Relaxed point defects in PaMg2Au3O6 (C2/m)

Each is one defect in a periodic cell, named by the atoms that it adds and removes. Nearby atoms may have rearranged, and its site needn't be the most stable one. Unless it was free, the lattice is the bulk crystal's, which may come from another functional.

One O vacancy (Au15Mg10O29Pa5, charge +2), loosely relaxed in r2SCAN:
59
Lattice="-7.5249 0 6.0788 0 9.8039 0 -6.6254 4.9019 -6.0754" pbc="T T T"
O -7.45 9.789 -5.086
O -7.63 12.997 -5.052
O -7.622 6.6 -5.042
Au -4.642 4.974 -3.064
Au -4.711 8.125 -3.06
Au -7.5 9.856 -3.073
Au -10.348 4.933 -3.001
Au -7.603 6.565 -3.002
Au -10.389 8.109 -2.954
Au -4.711 11.49 -3.039
Au -7.574 13.066 -3.029
O -7.515 3.233 -0.991
O -1.883 3.241 -1.013
O -4.759 4.942 -1.027
O -4.717 8.146 -1.02
O -1.983 9.809 -1.005
O -7.553 9.899 -1.048
O -10.37 11.481 -0.979
O -4.664 11.519 -1.004
O -10.371 4.975 -0.934
O -7.62 6.579 -0.932
O -1.906 6.553 -0.944
O -10.289 8.004 -0.869
Mg -11.511 6.525 -0.181
Mg -8.404 8.328 -0.178
Mg -2.83 1.664 0.015
Mg -5.616 3.279 -0.036
Mg -0.032 3.264 -0.009
Pa -8.445 4.848 0.033
Mg -0.023 6.527 -0.01
Mg -5.661 6.56 -0.016
Mg -2.855 8.154 -0.017
Pa -5.622 9.838 0.027
Pa -0.064 9.781 0.047
Mg -8.482 11.437 -0.024
Mg -11.351 13.073 -0.015
Pa -2.837 4.943 0.078
Pa -11.322 9.797 0.073
O -9.463 3.2 0.998
O -12.19 4.929 0.968
O -6.505 4.878 0.98
O -3.878 6.641 1.038
O -12.3 8.059 0.983
O -6.698 8.127 0.98
O -9.328 9.796 0.99
O -3.699 9.811 1.039
O -12.314 11.515 1.007
O -6.635 11.524 0.989
O -3.813 3.227 1.066
Au -9.023 6.072 2.927
Au -6.657 1.65 3.003
Au -9.462 3.259 3.037
Au -6.507 4.852 3.018
Au -6.759 8.104 3.012
Au -9.419 9.804 3.034
Au -3.826 6.569 3.063
O -6.68 1.673 5.026
O -6.611 8.118 5.048
O -6.598 4.881 5.053

One Mg vacancy (Au15Mg9O30Pa5, charge -2), loosely relaxed in r2SCAN:
59
Lattice="-7.5249 0 6.0788 0 9.8039 0 -6.6254 4.9019 -6.0754" pbc="T T T"
O -7.592 13.119 -5.094
O -7.796 6.444 -4.992
O -7.545 10.081 -5.002
Au -7.546 13.084 -3.063
Au -4.69 4.91 -3.02
Au -7.603 6.525 -3.001
Au -4.673 8.113 -3.001
Au -7.555 9.87 -3.011
Au -4.752 11.456 -3.033
O -2.09 3.146 -1.084
O -7.498 3.173 -1.026
O -10.409 4.87 -1.003
O -4.734 4.889 -0.984
O -7.475 6.606 -0.974
O -1.851 6.635 -1.026
O -10.323 8.089 -1.014
O -4.7 8.097 -0.967
O -7.637 9.769 -0.978
O -1.992 9.817 -1.032
O -10.382 11.468 -0.999
O -4.735 11.455 -0.993
Mg -2.876 1.611 -0.008
Mg -5.631 3.256 -0.015
Pa -2.706 4.844 0.003
Pa -8.456 4.872 -0.03
Mg -11.275 6.515 0.004
Mg -5.608 6.499 0.012
Mg -8.519 8.16 0.012
Mg -2.809 8.17 -0.003
Pa -11.442 9.75 -0.007
Pa -5.696 9.778 0.024
Mg -8.54 11.401 -0.017
Mg -11.34 13.072 0.001
O -9.446 3.192 0.964
O -3.826 3.183 1.012
O -12.159 4.912 1.031
O -6.514 4.864 0.97
O -9.416 6.549 0.989
O -3.768 6.562 0.998
O -6.648 8.072 1.02
O -9.415 9.79 0.982
O -3.745 9.766 0.999
O -12.303 11.534 1.022
O -6.678 11.503 0.972
O -12.055 8.051 1.082
Au -6.552 1.628 3
Au -9.465 3.213 2.998
Au -3.762 3.233 3.036
Au -6.595 4.973 3.003
Au -3.761 6.532 3.037
Au -9.398 6.556 3.029
Au -9.455 9.81 3.017
Au -3.763 9.771 3.036
Au -6.598 8.179 3.056
O -6.363 1.556 4.992
O -6.6 5.185 4.993
O -6.552 8.222 5.088
Pa -7.523 0.164 6.073
Mg -7.524 6.652 6.074

One Pa vacancy (Au15Mg10O30Pa4, charge -5), loosely relaxed in r2SCAN:
59
Lattice="-7.5249 0 6.0788 0 9.8039 0 -6.6254 4.9019 -6.0754" pbc="T T T"
O -7.46 9.794 -5.103
O -7.746 6.83 -4.974
O -7.763 12.743 -4.97
Au -7.519 9.8 -3.074
Au -4.582 4.899 -2.992
Au -7.615 6.602 -3.028
Au -4.743 8.112 -3.013
Au -4.746 11.493 -3.019
Au -7.621 12.991 -3.028
O -2.356 9.802 -1.152
O -1.885 3.24 -1.037
O -7.522 3.26 -0.963
O -10.444 4.903 -1.023
O -7.522 6.543 -0.962
O -1.891 6.563 -1.04
O -4.724 8.031 -0.983
O -10.28 8.144 -1.01
O -7.584 9.806 -1.025
O -10.296 11.478 -1.002
O -4.73 11.576 -0.989
O -4.788 4.9 -0.943
Pa -11.357 9.801 -0.052
Pa -5.586 9.804 -0.051
Mg -2.668 1.555 -0.014
Mg -0.003 3.099 0.001
Mg -5.68 3.287 0.013
Pa -8.569 4.901 0.044
Pa -2.797 4.902 0.048
Mg -11.482 6.456 0.012
Mg -5.681 6.514 0.014
Mg -8.472 8.19 -0.016
Mg -2.673 8.245 -0.016
Mg -8.474 11.417 -0.016
Mg -11.487 13.146 0.006
O -9.366 9.804 0.94
O -9.421 3.129 0.984
O -3.86 3.229 1.001
O -6.569 4.898 1.021
O -3.873 6.56 1.008
O -9.43 6.672 0.979
O -12.263 8.14 1.036
O -6.629 8.163 0.957
O -3.714 9.801 1.016
O -6.63 11.441 0.959
O -12.268 11.461 1.032
O -11.802 4.899 1.146
Au -6.538 1.711 3.023
Au -9.412 3.208 3.014
Au -3.76 3.27 3.033
Au -3.773 6.536 3.041
Au -9.414 6.592 3.01
Au -6.542 8.106 3.024
Au -9.578 9.804 2.989
Au -3.767 9.803 3.035
Au -6.638 4.904 3.07
O -6.39 1.962 4.965
O -6.412 7.876 4.969
O -6.692 4.911 5.1
Mg -7.526 6.702 6.07

One Au vacancy (Au14Mg10O30Pa5, charge -1), loosely relaxed in r2SCAN:
59
Lattice="-7.5249 0 6.0788 0 9.8039 0 -6.6254 4.9019 -6.0754" pbc="T T T"
Mg -6.653 8.191 -6.045
Mg -6.655 11.418 -6.047
O -7.585 9.804 -5.171
O -7.613 6.576 -5.072
O -7.607 13.029 -5.072
Au -4.715 4.901 -3.039
Au -7.558 6.534 -3.039
Au -10.374 8.141 -3.037
Au -4.736 8.137 -3.038
Au -10.366 11.461 -3.036
Au -4.733 11.465 -3.04
Au -7.544 13.073 -3.04
O -1.848 3.148 -1.021
O -7.504 3.23 -1.008
O -10.445 4.905 -0.998
O -4.766 4.905 -1.002
O -7.509 6.58 -1.009
O -1.851 6.661 -1.024
O -10.338 8.113 -1.003
O -4.701 8.1 -1.012
O -1.969 9.806 -0.998
O -10.343 11.5 -0.999
O -4.701 11.51 -1.013
O -7.54 9.804 -0.913
Mg -2.856 1.629 -0.007
Mg -5.636 3.273 0.003
Pa -8.48 4.905 0.009
Pa -2.786 4.908 -0.003
Mg -11.321 6.541 -0.001
Mg -5.636 6.531 0.002
Mg -8.462 8.189 -0.031
Mg -2.856 8.174 -0.006
Pa -11.327 9.8 -0.001
Pa -5.718 9.805 -0.004
Mg -8.46 11.419 -0.032
Mg -11.321 13.071 0.001
O -9.461 3.199 0.987
O -3.791 3.196 1.01
O -12.192 4.902 0.999
O -6.521 4.9 0.996
O -9.465 6.602 0.988
O -3.794 6.61 1.012
O -6.641 8.043 1.021
O -12.3 8.107 1.005
O -9.39 9.802 1.007
O -3.726 9.801 0.996
O -12.303 11.498 1.003
O -6.644 11.563 1.022
Au -6.597 1.678 3.049
Au -9.411 3.218 3.029
Au -6.57 4.9 3.03
Au -9.412 6.576 3.028
Au -6.588 8.122 3.048
Au -9.438 9.796 3.044
Au -3.765 9.802 3.035
O -6.555 1.705 5.089
O -6.631 4.908 5.066
O -6.55 8.105 5.087
Pa -7.527 9.804 6.066

One interstitial O atom (Au15Mg10O31Pa5, charge -2), loosely relaxed in r2SCAN:
61
Lattice="-7.5249 0 6.0788 0 9.8039 0 -6.6254 4.9019 -6.0754" pbc="T T T"
O -7.645 6.586 -5.105
O -7.491 9.805 -5.125
O -7.64 13.025 -5.105
Au -4.717 4.904 -3.056
Au -7.618 6.528 -3.058
Au -7.523 9.804 -3.106
Au -7.607 13.085 -3.059
Au -4.93 7.811 -3.019
Au -10.394 8.178 -2.969
Au -10.396 11.429 -2.969
Au -4.912 11.793 -3.02
O -7.565 9.81 -1.093
O -7.53 3.243 -1.004
O -1.87 3.213 -1.008
O -10.444 4.905 -1.017
O -4.775 4.905 -0.969
O -7.536 6.57 -1.002
O -1.871 6.597 -1.007
O -4.686 8.063 -0.982
O -1.954 9.807 -0.991
O -4.687 11.552 -0.98
O -10.354 8.148 -0.926
O -10.359 11.468 -0.927
Pa -5.648 9.806 -0.067
Mg -2.835 1.636 -0.011
Mg -5.655 3.282 0.015
Pa -8.503 4.903 0.03
Pa -2.833 4.904 0.029
Mg -11.344 6.549 -0.046
Mg -5.654 6.527 0.015
Mg -8.484 8.187 -0.04
Mg -2.835 8.17 -0.013
Mg -8.483 11.426 -0.044
Mg -11.344 13.064 -0.048
Pa -11.318 9.804 0.388
O -6.608 8.094 0.933
O -6.609 11.515 0.931
O -9.468 3.208 1.004
O -3.788 3.22 1.047
O -12.193 4.901 0.953
O -6.532 4.903 1.031
O -9.472 6.593 1.006
O -3.792 6.583 1.047
O -12.446 7.881 0.988
O -9.062 9.808 0.992
O -3.714 9.8 0.97
O -12.437 11.724 0.986
O -11.293 9.786 2.331
Au -6.568 1.667 2.963
Au -9.44 3.246 3.036
Au -9.44 6.556 3.037
Au -6.57 8.147 2.965
Au -3.762 9.803 3.016
Au -6.559 4.903 3.092
Au -9.06 9.821 3.079
O -6.568 1.668 4.992
O -6.568 8.143 4.994
O -6.602 4.905 5.13
Mg -7.511 3.257 6.017
Mg -7.509 6.553 6.017
Pa -7.522 9.808 6.047

One interstitial Mg atom (Au15Mg11O30Pa5, charge +2), loosely relaxed in r2SCAN:
61
Lattice="-7.5249 0 6.0788 0 9.8039 0 -6.6254 4.9019 -6.0754" pbc="T T T"
Mg -6.64 8.17 -6.049
Mg -6.638 11.435 -6.049
O -7.591 6.569 -5.055
O -7.52 9.802 -5.086
O -7.585 13.034 -5.056
Au -7.601 9.799 -3.065
Au -4.744 4.898 -3.04
Au -7.535 6.539 -3.023
Au -4.714 8.055 -3.047
Au -10.365 8.173 -3.039
Au -10.367 11.431 -3.037
Au -4.711 11.543 -3.047
Au -7.53 13.062 -3.023
O -7.478 3.206 -0.984
O -1.837 3.19 -1.011
O -10.433 4.902 -1.009
O -4.8 4.906 -1.006
O -7.48 6.599 -0.984
O -1.841 6.618 -1.011
O -4.64 8.001 -1.019
O -10.364 8.126 -1.005
O -7.67 9.804 -1.029
O -10.364 11.483 -1.002
O -4.643 11.611 -1.02
O -2.03 9.807 -0.922
Pa -5.577 9.806 -0.323
Pa -2.826 4.902 -0.068
Mg -8.517 8.124 -0.142
Mg -8.515 11.482 -0.14
Mg -5.65 3.286 0.024
Pa -8.492 4.901 0.002
Mg -11.315 6.529 0.025
Mg -5.652 6.521 0.028
Pa -11.349 9.803 -0.003
Mg -11.314 13.075 0.027
Mg -2.824 1.659 0.075
Mg -2.824 8.146 0.078
O -9.444 3.19 0.995
O -3.797 3.235 1.013
O -12.211 4.899 1.002
O -6.535 4.899 1.022
O -9.448 6.609 0.995
O -3.8 6.566 1.014
O -12.291 8.12 1.015
O -6.641 8.286 1.02
O -3.844 9.801 0.972
O -6.642 11.316 1.018
O -12.292 11.481 1.014
O -9.325 9.802 1.061
Mg -7.599 9.802 2.027
Au -9.402 3.225 3.033
Au -9.401 6.578 3.033
Au -3.804 9.8 3.023
Au -6.41 1.894 3.098
Au -6.605 4.9 3.053
Au -6.413 7.906 3.101
Au -9.807 9.801 3.146
O -6.532 1.73 5.114
O -6.665 4.903 5.083
O -6.527 8.073 5.115
Pa -7.529 9.803 6.064

One interstitial Au atom (Au16Mg10O30Pa5, charge +3), loosely relaxed in r2SCAN:
61
Lattice="-7.5249 0 6.0788 0 9.8039 0 -6.6254 4.9019 -6.0754" pbc="T T T"
O -7.566 6.604 -5.088
O -7.491 9.813 -5.097
O -7.523 13.003 -5.06
Au -4.688 4.84 -3.056
Au -7.589 6.555 -3.065
Au -5.075 7.888 -3.061
Au -7.555 9.842 -3.065
Au -4.668 11.481 -3.056
Au -10.298 8.148 -3.041
Au -7.471 13.016 -3.048
Au -10.332 14.66 -3.041
O -1.818 3.202 -1.061
O -7.47 3.203 -1.026
O -10.392 4.889 -1.009
O -4.745 4.892 -1.026
O -7.529 6.587 -1.04
O -1.838 6.624 -1.024
O -4.823 8.029 -1.038
O -10.318 8.103 -1.019
O -7.564 9.841 -1.026
O -10.366 11.503 -1.045
O -4.62 11.505 -1.043
O -1.913 9.779 -0.934
Mg -8.496 11.452 -0.126
Mg -2.793 1.627 0.004
Mg -5.599 3.288 -0.048
Pa -14.109 4.911 -0.026
Pa -8.461 4.894 -0.008
Pa -2.798 4.907 -0.027
Mg -11.279 6.518 0.023
Mg -5.66 6.514 0.017
Mg -8.471 8.174 -0.033
Pa -11.31 9.791 -0.006
Pa -5.631 9.805 -0.021
Mg -14.116 11.447 -0.006
Mg -11.296 13.063 -0.025
Mg -2.773 8.152 0.086
O -9.361 9.824 0.907
O -9.424 3.177 0.993
O -3.726 3.214 1.009
O -12.169 4.872 0.99
O -6.515 4.908 0.993
O -9.441 6.598 1.027
O -3.79 6.593 0.996
O -12.348 8.057 1.015
O -6.642 8.106 1.008
O -3.706 9.765 0.997
O -12.258 11.499 1.005
O -6.417 11.574 1.014
Au -8.265 10.376 2.793
Au -6.162 1.91 3.037
Au -9.381 3.211 3.006
Au -6.576 4.963 3.024
Au -9.405 6.6 3.041
Au -3.784 6.582 3.017
Au -6.592 8.126 3.022
Au -10.517 9.247 3.246
O -6.432 1.743 5.038
O -6.533 8.109 5.036
O -6.622 4.926 5.056
Mg -7.506 3.281 6.03

One interstitial Au atom (Au16Mg10O30Pa5, charge +1), loosely relaxed in r2SCAN:
61
Lattice="-7.5249 0 6.0788 0 9.8039 0 -6.6254 4.9019 -6.0754" pbc="T T T"
Mg -6.625 8.163 -6.048
Mg -6.623 11.441 -6.048
O -7.565 6.536 -5.119
O -7.559 13.063 -5.121
O -7.499 9.802 -5.05
Au -4.758 4.894 -3.092
Au -7.546 6.529 -3.077
Au -10.284 8.169 -3.058
Au -10.295 11.441 -3.056
Au -7.544 13.079 -3.079
Au -10.381 4.903 -3.015
Au -4.837 8.085 -3.038
Au -7.56 9.802 -3
Au -4.82 11.512 -3.039
O -4.767 4.904 -1.052
O -7.521 3.223 -1.041
O -1.832 3.19 -1.015
O -10.443 4.901 -0.989
O -7.527 6.582 -1.039
O -1.839 6.615 -1.014
O -10.31 8.098 -1.024
O -4.71 8.118 -1.002
O -2.069 9.802 -0.986
O -10.316 11.509 -1.021
O -4.708 11.49 -1.003
O -7.606 9.808 -0.934
Mg -5.637 3.292 -0.07
Pa -2.8 4.901 -0.05
Mg -5.639 6.511 -0.066
Pa -11.347 9.801 -0.092
Mg -2.828 1.632 0.015
Pa -8.483 4.901 -0.016
Mg -11.313 6.54 0.02
Mg -8.498 8.144 -0.005
Mg -2.83 8.168 0.02
Pa -5.66 9.804 0.049
Mg -8.497 11.463 -0.01
Mg -11.313 13.063 0.02
O -12.257 4.897 0.944
O -9.457 3.207 1.003
O -3.759 3.225 0.981
O -6.51 4.901 0.977
O -9.464 6.588 1.004
O -3.766 6.573 0.983
O -6.573 7.988 0.992
O -12.296 8.135 1.009
O -9.477 9.793 0.986
O -3.732 9.8 1.031
O -12.293 11.465 1.007
O -6.568 11.62 0.992
Au -7.654 9.827 2.886
Au -6.303 2.143 3.027
Au -9.414 3.233 3.033
Au -6.584 4.91 3.011
Au -9.424 6.561 3.034
Au -6.33 7.687 3.025
Au -10.155 9.774 3.058
O -6.702 4.904 5.045
O -6.478 1.807 5.053
O -6.48 8 5.053
Pa -7.525 9.802 5.914

Mg in place of one Au atom (Au14Mg11O30Pa5, charge +1), relaxed in r2SCAN:
60
Lattice="-7.5249 0 6.0788 0 9.8039 0 -6.6254 4.9019 -6.0754" pbc="T T T"
O -7.495 9.782 -5.063
O -7.591 13.02 -5.067
O -7.561 6.556 -4.958
Au -4.756 4.899 -3.052
Au -10.349 4.905 -3.025
Mg -7.583 6.893 -3.04
Au -10.349 8.124 -3.046
Au -4.755 8.128 -3.033
Au -7.55 9.769 -3.037
Au -4.729 11.452 -3.032
Au -7.555 13.081 -3.038
O -7.556 6.56 -1.121
O -7.519 3.221 -1.009
O -1.84 3.19 -0.986
O -10.428 4.905 -0.999
O -4.79 4.886 -1.02
O -1.847 6.591 -0.995
O -10.342 8.108 -1.019
O -4.695 8.1 -1.007
O -7.619 9.785 -1.011
O -1.963 9.807 -0.999
O -10.345 11.493 -1.008
O -4.686 11.479 -0.995
Mg -2.811 1.619 0.016
Mg -5.662 3.258 -0.01
Pa -8.486 4.904 0.021
Pa -2.83 4.894 -0.021
Mg -11.319 6.532 -0.001
Mg -5.673 6.521 -0.023
Mg -8.494 8.153 0.007
Mg -2.825 8.161 0.007
Pa -11.321 9.803 0.001
Pa -5.657 9.797 0.019
Mg -14.14 11.438 0.002
Mg -8.496 11.437 -0.001
Mg -11.319 13.069 0.002
O -9.467 3.202 1.01
O -3.791 3.192 1.003
O -12.204 4.901 0.998
O -6.522 4.9 0.996
O -9.47 6.597 1.007
O -3.805 6.573 0.993
O -12.294 8.103 1.018
O -6.643 8.086 0.982
O -9.37 9.793 1.001
O -3.697 9.788 1.019
O -12.296 11.489 1.011
O -6.643 11.488 0.995
Au -6.596 1.659 3.033
Au -9.417 3.238 3.049
Au -6.577 4.899 3.036
Au -9.416 6.561 3.045
Au -3.76 6.554 3.031
Au -6.587 8.141 3.027
Au -9.432 9.803 3.039
O -6.548 1.7 5.071
O -6.646 4.897 5.075
O -6.542 8.109 5.066
Mg -7.519 3.253 6.072
Pa -7.525 9.807 6.056

Pa in place of one Mg atom (Au15Mg9O30Pa6, charge +3), loosely relaxed in r2SCAN:
60
Lattice="-7.5249 0 6.0788 0 9.8039 0 -6.6254 4.9019 -6.0754" pbc="T T T"
Pa -6.626 8.153 -6.058
O -7.631 6.472 -5.082
O -7.593 9.847 -5.081
O -7.637 12.9 -5.068
Au -4.799 4.896 -3.076
Au -7.58 6.54 -3.025
Au -4.699 8.164 -3.036
Au -7.594 9.822 -3.02
Au -4.7 11.444 -3.049
Au -7.557 13.014 -3.032
O -7.5 3.238 -1.006
O -1.952 3.238 -0.985
O -10.421 4.905 -1.004
O -4.907 4.942 -1.044
O -7.549 6.617 -1.01
O -1.894 6.561 -0.994
O -4.697 8.116 -1.023
O -10.339 8.156 -0.996
O -7.633 9.824 -1.005
O -1.931 9.786 -0.977
O -4.7 11.508 -1.016
O -10.24 11.582 -1.014
Mg -2.923 1.592 0.006
Mg -5.687 3.263 -0.015
Pa -8.474 4.905 0.013
Pa -3.052 5.018 -0.013
Mg -11.228 6.494 -0.006
Mg -5.745 6.591 -0.018
Mg -8.464 8.164 0.015
Mg -2.882 8.189 0.005
Pa -5.677 9.809 -0.014
Pa -11.102 9.918 -0.007
Mg -8.403 11.495 0.013
Mg -11.269 13.09 -0.005
O -9.45 3.208 1.022
O -3.803 3.256 0.989
O -12.229 4.881 0.966
O -6.519 4.916 1.005
O -9.453 6.599 1.014
O -3.911 6.672 1.005
O -12.182 8.136 0.987
O -6.648 8.135 1.001
O -9.251 9.841 1.034
O -3.731 9.803 1.003
O -12.257 11.451 0.989
O -6.603 11.516 1.01
Au -3.763 0.008 3.037
Au -6.576 1.643 3.026
Au -9.443 3.257 3.036
Au -3.759 3.29 3.034
Au -6.559 4.914 3.02
Au -9.453 6.542 3.046
Au -3.76 6.63 3.032
Au -6.586 8.108 3.026
Au -9.361 9.801 3.066
O -6.528 1.589 5.084
O -6.572 4.937 5.084
O -6.505 7.992 5.061
Mg -7.525 6.517 6.076
Pa -7.525 9.569 6.063

Pa in place of one Au atom (Au14Mg10O30Pa6, charge +4), loosely relaxed in r2SCAN:
60
Lattice="-7.5249 0 6.0788 0 9.8039 0 -6.6254 4.9019 -6.0754" pbc="T T T"
Mg -6.599 11.414 -6.04
O -7.496 9.747 -5.059
O -7.52 13.15 -5.078
O -7.57 6.579 -4.994
Au -4.845 4.947 -3.098
Au -10.317 8.106 -3.057
Au -10.263 4.941 -2.979
Pa -7.555 6.646 -3.042
Au -4.791 8.11 -3.025
Au -7.555 9.704 -3.037
Au -10.334 11.442 -3.038
Au -4.78 11.443 -3.04
Au -7.558 13.251 -3.038
O -4.796 4.94 -1.062
O -7.541 6.58 -1.084
O -1.832 3.166 -0.98
O -7.591 3.353 -0.998
O -1.812 6.632 -0.958
O -10.311 8.09 -1.025
O -4.713 8.118 -0.996
O -7.616 9.756 -1.014
O -2 9.829 -1.01
O -10.336 11.463 -1.019
O -4.75 11.493 -1.015
O -10.333 4.906 -0.938
Mg -2.908 1.636 -0.101
Mg -5.676 3.292 -0.052
Pa -2.813 4.91 -0.045
Mg -11.318 6.534 -0.001
Mg -2.813 8.192 0.049
Pa -11.318 9.793 -0.002
Pa -5.671 9.811 0.045
Mg -8.515 11.413 -0.038
Mg -11.318 13.014 0.002
Mg -5.578 6.538 0.1
Mg -8.529 8.209 0.126
Pa -8.538 4.817 0.317
O -12.298 4.9 0.938
O -3.776 3.214 0.991
O -6.485 4.926 1.008
O -3.74 6.586 1.013
O -12.323 8.088 1.023
O -6.653 8.069 0.978
O -9.39 9.806 1.023
O -12.306 11.458 1.019
O -6.68 11.529 0.953
O -9.548 3.083 1.063
O -9.478 6.616 1.059
O -3.692 9.839 1.062
Au -6.603 1.694 2.981
Au -6.53 4.912 3.036
Au -6.54 8.069 2.996
Au -9.48 9.814 3.04
Au -9.475 3.165 3.08
Au -9.415 6.59 3.094
O -6.539 1.716 5.016
O -6.461 7.991 5.014
O -6.628 4.909 5.054
Pa -7.475 9.719 5.766
Mg -7.483 3.306 5.951

Au in place of one Mg atom (Au16Mg9O30Pa5, charge +1), loosely relaxed in r2SCAN:
60
Lattice="-7.5249 0 6.0788 0 9.8039 0 -6.6254 4.9019 -6.0754" pbc="T T T"
Pa -6.696 14.687 -6.001
O -7.366 9.771 -5.102
O -7.629 12.936 -5.074
O -7.908 6.197 -4.896
Au -7.503 9.76 -3.051
Au -4.702 4.921 -3.045
Au -4.773 8.113 -3.03
Au -10.337 11.48 -3.041
Au -4.699 11.488 -3.041
Au -7.556 13.002 -3.038
Au -7.68 6.419 -2.926
O -1.768 3.092 -0.971
O -7.508 3.219 -1.006
O -10.445 4.929 -0.996
O -4.733 4.883 -1.013
O -1.854 6.529 -0.992
O -10.371 8.147 -1.004
O -4.689 8.061 -1.012
O -7.67 9.812 -1.024
O -1.99 9.753 -1.011
O -4.682 11.491 -1.006
O -10.298 11.59 -1.007
O -7.513 6.638 -0.936
Pa -11.292 9.907 -0.056
Mg -2.909 1.533 0.034
Mg -5.656 3.254 -0.031
Pa -8.484 4.909 0.004
Pa -2.83 4.887 0.002
Mg -11.282 6.536 -0.006
Mg -5.653 6.523 -0.002
Au -14.077 8.134 -0.007
Mg -2.858 8.133 0.004
Mg -8.519 8.183 0.023
Pa -5.702 9.777 -0.049
Mg -8.483 11.469 0
Mg -11.326 13.135 0.005
O -6.503 4.875 0.932
O -9.457 3.234 1.032
O -3.773 3.21 0.982
O -12.225 4.956 1.007
O -3.795 6.544 0.997
O -9.48 6.607 1.012
O -12.297 8.1 1.009
O -6.649 8.128 1.009
O -3.813 9.717 1
O -9.385 9.834 0.995
O -6.634 11.489 0.984
O -12.273 11.559 1.007
Au -6.511 5.078 2.934
Au -6.609 1.724 3.009
Au -3.755 3.261 3.031
Au -9.425 6.528 3.044
Au -6.611 8.234 3.041
Au -9.458 9.78 3.034
Au -3.826 9.774 3.04
Au -9.361 3.201 3.059
O -6.429 5.354 4.91
O -6.522 1.726 5.051
O -6.568 8.239 5.082
Mg -7.486 6.617 6.043

Au in place of one Mg atom (Au16Mg9O30Pa5, charge -1), loosely relaxed in r2SCAN:
60
Lattice="-7.5249 0 6.0788 0 9.8039 0 -6.6254 4.9019 -6.0754" pbc="T T T"
Au -6.614 8.206 -6.026
O -7.602 13.102 -5.094
O -7.868 6.39 -4.967
O -7.567 10.141 -4.981
Au -7.549 13.078 -3.062
Au -4.717 4.915 -3.035
Au -7.641 6.5 -2.98
Au -4.628 8.105 -2.979
Au -7.577 9.9 -2.987
Au -4.756 11.448 -3.038
O -2.176 3.12 -1.104
O -7.493 3.175 -1.031
O -10.4 4.868 -1.005
O -4.765 4.9 -1.001
O -7.479 6.614 -0.97
O -1.867 6.622 -1.021
O -10.317 8.11 -1.016
O -4.699 8.091 -0.96
O -7.648 9.77 -0.967
O -1.977 9.81 -1.025
O -4.752 11.447 -0.999
O -10.354 11.485 -1.004
Pa -0.008 0.106 -0.004
Mg -2.93 1.585 -0.006
Mg -5.641 3.251 -0.026
Pa -8.448 4.871 -0.032
Pa -2.785 4.876 -0.008
Mg -11.224 6.493 0.001
Mg -5.632 6.513 0.01
Mg -8.509 8.154 0.023
Mg -2.827 8.173 0.005
Pa -11.362 9.786 -0.01
Pa -5.701 9.767 0.022
Mg -8.516 11.417 -0.014
Mg -11.325 13.079 -0.006
O -9.448 3.192 0.957
O -3.829 3.202 1.008
O -12.18 4.91 1.017
O -6.503 4.864 0.958
O -9.402 6.543 0.993
O -3.793 6.569 0.998
O -6.653 8.075 1.026
O -9.386 9.804 0.992
O -3.761 9.76 1.003
O -12.286 11.52 1.012
O -6.671 11.507 0.969
O -11.95 8.031 1.109
Au -6.524 1.617 2.984
Au -9.513 3.206 2.98
Au -3.763 3.253 3.034
Au -6.577 5.01 2.977
Au -9.399 6.548 3.03
Au -3.76 6.542 3.035
Au -9.433 9.818 3.027
Au -3.769 9.767 3.036
Au -6.6 8.18 3.056
O -6.313 1.534 4.981
O -6.571 5.256 4.967
O -6.545 8.213 5.089
Mg -7.524 6.673 6.072

Au in place of one Pa atom (Au16Mg10O30Pa4, charge -4), loosely relaxed in r2SCAN:
60
Lattice="-7.5249 0 6.0788 0 9.8039 0 -6.6254 4.9019 -6.0754" pbc="T T T"
Mg -6.633 11.561 -6.053
O -7.57 6.522 -5.131
O -7.467 9.639 -5.091
O -7.917 12.491 -4.908
Au -7.535 6.452 -3.095
Au -10.31 8.159 -3.063
Au -7.512 9.72 -3.068
Au -4.501 4.902 -2.966
Au -4.759 8.087 -3.006
Au -4.768 11.523 -3.047
Au -7.691 12.884 -2.993
O -2.563 9.782 -1.196
O -1.881 6.565 -1.052
O -1.857 3.227 -1.009
O -7.535 3.273 -0.953
O -10.444 4.901 -1.03
O -7.529 6.532 -1.018
O -4.761 7.984 -0.98
O -10.209 8.182 -1.038
O -7.569 9.807 -1.032
O -10.366 11.53 -0.988
O -4.762 11.598 -1.02
O -4.789 4.883 -0.933
Mg -2.72 1.577 -0.055
Pa -11.342 9.775 -0.061
Pa -5.565 9.797 -0.084
Mg -5.682 3.281 0.015
Mg -11.416 6.493 0.01
Mg -5.709 6.497 0.02
Mg -8.435 8.205 -0.027
Mg -2.728 8.211 -0.015
Mg -8.462 11.42 -0.02
Mg -11.424 13.128 0.049
Pa -8.58 4.906 0.073
Pa -2.806 4.927 0.054
O -9.356 9.819 0.927
O -6.609 11.427 0.947
O -9.383 3.106 1.011
O -3.779 3.17 0.983
O -6.575 4.895 1.024
O -3.936 6.52 1.033
O -9.384 6.717 0.973
O -12.262 8.14 1.046
O -6.614 8.169 1.005
O -3.703 9.801 1.022
O -12.287 11.477 0.999
O -11.589 4.922 1.189
Au -6.462 1.817 2.986
Au -9.38 3.184 3.038
Au -9.39 6.615 3
Au -9.655 9.799 2.96
Au -3.762 9.803 3.033
Au -6.635 4.981 3.061
Au -3.837 6.547 3.057
Au -6.613 8.246 3.08
O -6.227 2.212 4.902
O -6.68 5.06 5.085
O -6.573 8.177 5.118
Mg -7.512 3.143 6.045
Au -7.522 9.801 6.073
